Relaxed structures from a DFT study of these cases:
- Ag (Fm-3m)
- pseudomorphic Ag on W(110)

They can include metastable forms and reference structures, such as a clean host or a free molecule. Learned potentials proposed many of the starting structures, and made any amorphous part.

A clean slab (W8), relaxed in r2SCAN+rVV10 with the first 2 atoms held:
8
Lattice="2.738 0 0 1.8254 2.5814 0 0 0 37.6" pbc="T T F"
W 0 0 2
W 0.913 1.291 4.236
W 0 0 6.477
W 0.913 1.291 8.71
W 0 0 10.951
W 0.913 1.291 13.185
W 0 0 15.429
W 0.913 1.291 17.592

Whole layers (AgW8), relaxed in r2SCAN+rVV10 with the first 2 atoms held:
9
Lattice="2.738 0 0 1.8254 2.5814 0 0 0 37.6" pbc="T T F"
W 0 0 2
W 0.913 1.291 4.236
W 1.826 2.581 6.477
W 0.914 1.29 8.71
W 1.827 2.581 10.952
W 0.915 1.29 13.185
W 1.827 2.581 15.421
W 3.651 1.291 17.608
Ag 2.034 2.434 19.983

A clean slab (W8), relaxed in PBEsol with the first 2 atoms held:
8
Lattice="2.7319 0 0 1.8212 2.5756 0 0 0 37.5154" pbc="T T F"
W 0 0 1.996
W 0.911 1.288 4.226
W 0 0 6.459
W 0.911 1.288 8.687
W 0 0 10.924
W 0.911 1.288 13.153
W 0 0 15.39
W 0.911 1.288 17.544

Whole layers (AgW8), relaxed in PBEsol with the first 2 atoms held:
9
Lattice="2.7319 0 0 1.8212 2.5756 0 0 0 37.5154" pbc="T T F"
W 0 0 1.996
W 0.911 1.288 4.226
W 0 0 6.459
W 0.911 1.288 8.688
W 2.732 0.001 10.925
W 3.642 1.289 13.153
W 2.73 0.002 15.384
W 3.637 1.293 17.568
Ag 2.089 2.388 19.915

A clean slab (W8), relaxed in rev-vdW-DF2 with the first 2 atoms held:
8
Lattice="2.747 0 0 1.8314 2.5899 0 0 0 37.7237" pbc="T T F"
W 0 0 2.007
W 0.916 1.295 4.249
W 0 0 6.495
W 0.916 1.295 8.735
W 0 0 10.984
W 0.916 1.295 13.225
W 0 0 15.476
W 0.916 1.295 17.642

Whole layers (AgW8), relaxed in rev-vdW-DF2 with the first 2 atoms held:
9
Lattice="2.747 0 0 1.8314 2.5899 0 0 0 37.7237" pbc="T T F"
W 0 0 2.007
W 0.916 1.295 4.249
W 1.832 2.589 6.496
W 0.917 1.294 8.736
W 1.832 2.589 10.986
W 0.916 1.294 13.226
W 2.746 0.001 15.471
W 3.658 1.299 17.664
Ag 2.093 2.405 20.052

A clean slab (W8), relaxed in RPBE with the first 2 atoms held:
8
Lattice="2.7691 0 0 1.8461 2.6108 0 0 0 38.0271" pbc="T T F"
W 0 0 2.023
W 0.923 1.305 4.284
W 0 0 6.549
W 0.923 1.305 8.807
W 0 0 11.073
W 0.923 1.305 13.331
W 0 0 15.602
W 0.923 1.305 17.782

Whole layers (AgW8), relaxed in RPBE with the first 2 atoms held:
9
Lattice="2.7691 0 0 1.8461 2.6108 0 0 0 38.0271" pbc="T T F"
W 0 0 2.023
W 0.923 1.305 4.284
W 1.847 2.61 6.549
W 0.925 1.305 8.806
W 1.848 2.61 11.073
W 0.926 1.305 13.331
W 0.002 0 15.594
W 3.691 1.308 17.802
Ag 2.087 2.442 20.244

Whole layers (Ag2W8), relaxed in r2SCAN+rVV10 with the first 2 atoms held:
10
Lattice="2.738 0 0 1.8254 2.5814 0 0 0 37.6" pbc="T T F"
W 0 0 2
W 0.913 1.291 4.236
W 0.001 0 6.476
W 0.914 1.29 8.71
W 1.827 2.581 10.951
W 0.916 1.29 13.185
W 1.828 2.581 15.419
W 3.649 1.294 17.619
Ag 2.002 2.458 19.986
Ag 3.588 1.337 22.306

Whole layers (Ag2W8), relaxed in r2SCAN+rVV10 with the first 2 atoms held:
10
Lattice="2.738 0 0 1.8254 2.5814 0 0 0 37.6" pbc="T T F"
W 0 0 2
W 0.913 1.291 4.236
W 2.736 0.002 6.476
W 3.647 1.294 8.71
W 2.732 0.005 10.951
W 3.644 1.297 13.185
W 2.728 0.008 15.42
W 3.634 1.304 17.619
Ag 2.033 2.435 19.985
Ag 1.414 0.936 22.303

Whole layers (Ag2W8), relaxed in PBEsol with the first 2 atoms held:
10
Lattice="2.7319 0 0 1.8212 2.5756 0 0 0 37.5154" pbc="T T F"
W 0 0 1.995
W 0.911 1.288 4.226
W 2.728 0.002 6.459
W 3.635 1.293 8.686
W 2.721 0.007 10.922
W 3.628 1.297 13.151
W 2.712 0.013 15.379
W 3.61 1.31 17.575
Ag 2.083 2.389 19.919
Ag 1.482 0.882 22.216

Whole layers (Ag2W8), relaxed in rev-vdW-DF2 with the first 2 atoms held:
10
Lattice="2.747 0 0 1.8314 2.5899 0 0 0 37.7237" pbc="T T F"
W 0 0 2.007
W 0.916 1.295 4.249
W 0.001 0.001 6.495
W 0.916 1.296 8.736
W 2.748 0.002 10.985
W 0.918 1.297 13.226
W 2.747 0.004 15.467
W 3.653 1.306 17.673
Ag 2.143 2.372 20.053
Ag 1.567 0.837 22.405

Whole layers (Ag2W8), relaxed in RPBE with the first 2 atoms held:
10
Lattice="2.7691 0 0 1.8461 2.6108 0 0 0 38.0271" pbc="T T F"
W 0 0 2.023
W 0.923 1.305 4.284
W 2.768 0.001 6.549
W 3.689 1.307 8.807
W 2.764 0.003 11.075
W 3.687 1.309 13.334
W 2.761 0.005 15.594
W 3.675 1.317 17.815
Ag 2.104 2.426 20.244
Ag 1.477 0.911 22.679

Whole layers (Ag3W8), relaxed in r2SCAN+rVV10 with the first 2 atoms held:
11
Lattice="2.738 0 0 1.8254 2.5814 0 0 0 37.6" pbc="T T F"
W 0 0 2
W 0.913 1.291 4.236
W 1.827 2.581 6.476
W 0.915 1.289 8.71
W 1.829 2.579 10.951
W 0.919 1.287 13.185
W 1.831 2.578 15.422
W 0.915 1.29 17.622
Ag 2.05 2.423 19.99
Ag 1.468 0.9 22.32
Ag 2.668 1.989 24.656

Whole layers (Ag3W8), relaxed in r2SCAN+rVV10 with the first 2 atoms held:
11
Lattice="2.738 0 0 1.8254 2.5814 0 0 0 37.6" pbc="T T F"
W 0 0 2
W 0.913 1.291 4.236
W 4.563 2.581 6.476
W 3.65 1.29 8.71
W 4.562 2.58 10.952
W 0.912 1.288 13.186
W 4.561 2.579 15.423
W 3.644 1.292 17.623
Ag 2.032 2.429 19.991
Ag 1.427 0.92 22.323
Ag 2.081 2.394 24.661

Whole layers (Ag3W8), relaxed in r2SCAN+rVV10 with the first 2 atoms held:
11
Lattice="2.738 0 0 1.8254 2.5814 0 0 0 37.6" pbc="T T F"
W 0 0 2
W 0.913 1.291 4.236
W 2.737 0.001 6.476
W 3.649 1.292 8.71
W 2.736 0.001 10.951
W 3.649 1.292 13.185
W 2.734 0.002 15.422
W 3.641 1.296 17.622
Ag 2.007 2.45 19.99
Ag 1.403 0.941 22.32
Ag 2.582 2.044 24.656

Whole layers (Ag3W8), relaxed in PBEsol with the first 2 atoms held:
11
Lattice="2.7319 0 0 1.8212 2.5756 0 0 0 37.5154" pbc="T T F"
W 0 0 1.995
W 0.911 1.288 4.226
W 2.732 0 6.459
W 3.642 1.288 8.687
W 2.731 0.001 10.923
W 0.911 1.288 13.152
W 2.731 0.001 15.383
W 3.635 1.295 17.58
Ag 2.109 2.373 19.928
Ag 1.548 0.839 22.245
Ag 2.746 1.924 24.55

Whole layers (Ag3W8), relaxed in rev-vdW-DF2 with the first 2 atoms held:
11
Lattice="2.747 0 0 1.8314 2.5899 0 0 0 37.7237" pbc="T T F"
W 0 0 2.007
W 0.916 1.295 4.249
W 1.832 2.589 6.495
W 0.918 1.294 8.736
W 1.834 2.589 10.985
W 0.92 1.293 13.227
W 1.834 2.589 15.471
W 3.658 1.3 17.678
Ag 2.125 2.382 20.061
Ag 1.555 0.844 22.42
Ag 2.783 1.918 24.783

Whole layers (Ag3W8), relaxed in RPBE with the first 2 atoms held:
11
Lattice="2.7691 0 0 1.8461 2.6108 0 0 0 38.0271" pbc="T T F"
W 0 0 2.023
W 0.923 1.305 4.284
W 2.768 0 6.549
W 3.691 1.306 8.806
W 2.767 0.001 11.073
W 3.691 1.307 13.332
W 2.765 0.003 15.594
W 3.682 1.314 17.816
Ag 2.087 2.439 20.251
Ag 1.454 0.93 22.691
Ag 2.656 2.039 25.148

Whole layers (AgW8), relaxed in PBEsol with the first 2 atoms held:
9
Lattice="2.7319 0 0 1.8212 2.5756 0 0 0 37.5154" pbc="T T F"
W 0 0 1.996
W 0.911 1.288 4.226
W 2.731 0.001 6.457
W 3.642 1.289 8.687
W 0.002 0 10.92
W 3.642 1.29 13.149
W 2.723 0.008 15.344
Ag 1.126 1.137 17.707
W 2.491 2.106 20.044

Whole layers (AgW8), relaxed in rev-vdW-DF2 with the first 2 atoms held:
9
Lattice="2.747 0 0 1.8314 2.5899 0 0 0 37.7237" pbc="T T F"
W 0 0 2.007
W 0.916 1.295 4.249
W 2.747 0 6.493
W 3.662 1.295 8.735
W 1.832 2.589 10.981
W 3.661 1.296 13.223
W 2.737 0.006 15.429
Ag 1.133 1.14 17.821
W 2.505 2.115 20.19

Whole layers (AgW8), relaxed in RPBE with the first 2 atoms held:
9
Lattice="2.7691 0 0 1.8461 2.6108 0 0 0 38.0271" pbc="T T F"
W 0 0 2.023
W 0.923 1.305 4.284
W 2.769 0.001 6.547
W 3.692 1.306 8.807
W 0.001 0.001 11.07
W 3.692 1.307 13.331
W 2.764 0.006 15.552
Ag 1.104 1.18 17.994
W 2.479 2.168 20.405

Whole layers (AgW8), relaxed in r2SCAN+rVV10 with the first 2 atoms held:
9
Lattice="2.738 0 0 1.8254 2.5814 0 0 0 37.6" pbc="T T F"
W 0 0 2
W 0.913 1.291 4.236
W 1.825 2.581 6.474
W 0.912 1.29 8.709
W 1.826 2.58 10.947
W 0.912 1.289 13.183
W 4.56 2.581 15.382
Ag 0.989 1.234 17.759
W 2.351 2.208 20.115

Whole layers (AgW8), relaxed in r2SCAN+rVV10 with the first 2 atoms held:
9
Lattice="2.738 0 0 1.8254 2.5814 0 0 0 37.6" pbc="T T F"
W 0 0 2
W 0.913 1.291 4.236
W 2.738 0 6.474
W 3.65 1.291 8.709
W 2.737 0.001 10.947
W 3.649 1.292 13.183
W 2.735 0.002 15.382
Ag 0.926 1.281 17.758
W 2.29 2.254 20.114
